Relaxed surfaces of Pa2Al7Ta4 (R-3m)

Miller indices refer to the conventional cell with roughly a = 5.2 Å, c = 28.9 Å. A slab's termination, or an adsorbate's site, needn't be the most stable one. Unless it was free, the lattice is the bulk crystal's, which may come from another functional.

A (0001) slab (7 Al, 2 Pa and 4 Ta atoms, net moment 2.9 μB), relaxed in r2SCAN with the first 7 atoms held:
13
Lattice="5.2466 0 0 -2.6233 4.5437 0 0 0 23.1712" pbc="T T F"
Al 1.31 0.756 6.485
Al 3.936 0.756 6.485
Al 2.623 3.031 6.485
Ta 0 3.029 7.559
Ta 0 0 8.944
Ta 2.623 1.515 8.875
Ta 0 3.029 10.157
Al 1.329 0.767 11.309
Al 3.918 0.767 11.309
Al 2.623 3.01 11.309
Pa 0 3.029 13.254
Al 0 0 13.864
Pa 2.623 1.515 14.028

A (0001) slab (7 Al, 2 Pa and 4 Ta atoms, net moment 2.9 μB), relaxed in r2SCAN with the first 6 atoms held:
13
Lattice="5.2466 0 0 -2.6233 4.5437 0 0 0 23.1712" pbc="T T F"
Pa 2.623 1.515 6.638
Al 0 0 6.795
Pa 0 3.029 7.413
Al 1.321 0.763 9.352
Al 3.925 0.763 9.352
Al 2.623 3.018 9.352
Ta 0 3.029 10.577
Ta 0 0 11.699
Ta 2.623 1.515 11.746
Ta 0 3.029 13.147
Al 1.312 0.757 14.168
Al 3.935 0.757 14.168
Al 2.623 3.029 14.168

A (0001) slab with H added as an adsorbate (21 Al, 1 H, 6 Pa and 12 Ta atoms, net moment 7.7 μB), relaxed in r2SCAN with the first 21 atoms held:
40
Lattice="0 9.0874 0 -7.8699 4.5437 0 0 0 23.1712" pbc="T T F"
Al -1.31 0.756 6.485
Al -2.623 3.031 6.485
Al -6.56 5.3 6.485
Al -3.934 5.3 6.485
Al -1.313 5.3 6.485
Al -5.247 7.575 6.485
Al 0 7.575 6.485
Al -6.557 9.844 6.485
Al -3.936 9.844 6.485
Ta -5.247 3.029 7.559
Ta 0 3.029 7.559
Ta -2.623 7.573 7.559
Ta 0 0 8.944
Ta -2.623 1.515 8.875
Ta -2.623 4.544 8.944
Ta -5.247 6.058 8.875
Ta 0 6.058 8.875
Ta -5.247 9.087 8.944
Ta -5.247 3.029 10.157
Ta 0 3.029 10.157
Ta -2.623 7.573 10.157
Al -1.33 0.772 11.311
Al -2.622 3.014 11.307
Al -6.542 5.309 11.304
Al -3.951 5.309 11.309
Al -1.294 5.309 11.31
Al -5.248 7.551 11.297
Al 0 7.554 11.303
Al -6.578 9.853 11.303
Al -3.92 9.857 11.301
Pa -7.824 7.557 13.21
Pa -5.25 12.08 13.266
Pa -2.627 7.535 13.37
Al -0.009 0.027 13.833
Al -5.273 9.088 13.822
Al -2.611 4.525 13.86
Pa -5.256 6.092 14.027
Pa -7.858 10.646 14.033
Pa -2.691 10.571 14.053
H -2.633 8.735 15.232

A (0001) slab with H added as an adsorbate (21 Al, 1 H, 6 Pa and 12 Ta atoms, net moment 5.9 μB), relaxed in r2SCAN with the first 21 atoms held:
40
Lattice="0 9.0874 0 -7.8699 4.5437 0 0 0 23.1712" pbc="T T F"
Al -1.31 0.756 6.485
Al -2.623 3.031 6.485
Al -6.56 5.3 6.485
Al -3.934 5.3 6.485
Al -1.313 5.3 6.485
Al -5.247 7.575 6.485
Al 0 7.575 6.485
Al -6.557 9.844 6.485
Al -3.936 9.844 6.485
Ta -5.247 3.029 7.559
Ta 0 3.029 7.559
Ta -2.623 7.573 7.559
Ta 0 0 8.944
Ta -2.623 1.515 8.875
Ta -2.623 4.544 8.944
Ta -5.247 6.058 8.875
Ta 0 6.058 8.875
Ta -5.247 9.087 8.944
Ta -5.247 3.029 10.157
Ta 0 3.029 10.157
Ta -2.623 7.573 10.157
Al -1.334 0.77 11.303
Al -2.622 3.013 11.304
Al -6.54 5.31 11.299
Al -3.955 5.315 11.32
Al -1.295 5.308 11.315
Al -5.245 7.555 11.315
Al -6.58 9.855 11.32
Al -3.92 9.852 11.304
Al -7.868 12.097 11.299
Pa -5.17 2.985 13.234
Pa -7.78 7.508 13.229
Pa -2.522 7.527 13.229
Al -0.106 0.061 13.822
Al -2.676 4.586 13.878
Al -5.309 9.112 13.878
Pa -2.777 1.603 14.051
Pa -5.443 6.122 14.061
Pa -0.154 6.197 14.061
H -6.611 3.817 14.862

A (0001) slab (21 Al, 6 Pa and 12 Ta atoms, net moment 8.1 μB), relaxed in r2SCAN with the first 21 atoms held:
39
Lattice="0 9.0874 0 -7.8699 4.5437 0 0 0 23.1712" pbc="T T F"
Al -1.31 0.756 6.485
Al -2.623 3.031 6.485
Al -6.56 5.3 6.485
Al -3.934 5.3 6.485
Al -1.313 5.3 6.485
Al -5.247 7.575 6.485
Al 0 7.575 6.485
Al -6.557 9.844 6.485
Al -3.936 9.844 6.485
Ta -5.247 3.029 7.559
Ta 0 3.029 7.559
Ta -2.623 7.573 7.559
Ta 0 0 8.944
Ta -2.623 1.515 8.875
Ta -2.623 4.544 8.944
Ta -5.247 6.058 8.875
Ta 0 6.058 8.875
Ta -5.247 9.087 8.944
Ta -5.247 3.029 10.157
Ta 0 3.029 10.157
Ta -2.623 7.573 10.157
Al -1.327 0.769 11.307
Al -2.623 3.008 11.307
Al -6.539 5.314 11.313
Al -3.951 5.308 11.308
Al -1.294 5.311 11.308
Al -5.248 7.553 11.308
Al 0 7.556 11.307
Al -6.578 9.855 11.305
Al -3.919 9.855 11.304
Pa -0.008 3.042 13.212
Pa -2.631 7.58 13.298
Pa -5.245 12.1 13.259
Al -2.607 4.526 13.86
Al -7.846 4.574 13.867
Al -5.269 9.088 13.86
Pa -5.187 6.078 14.034
Pa 0 6.087 14.028
Pa -2.64 10.574 14.025
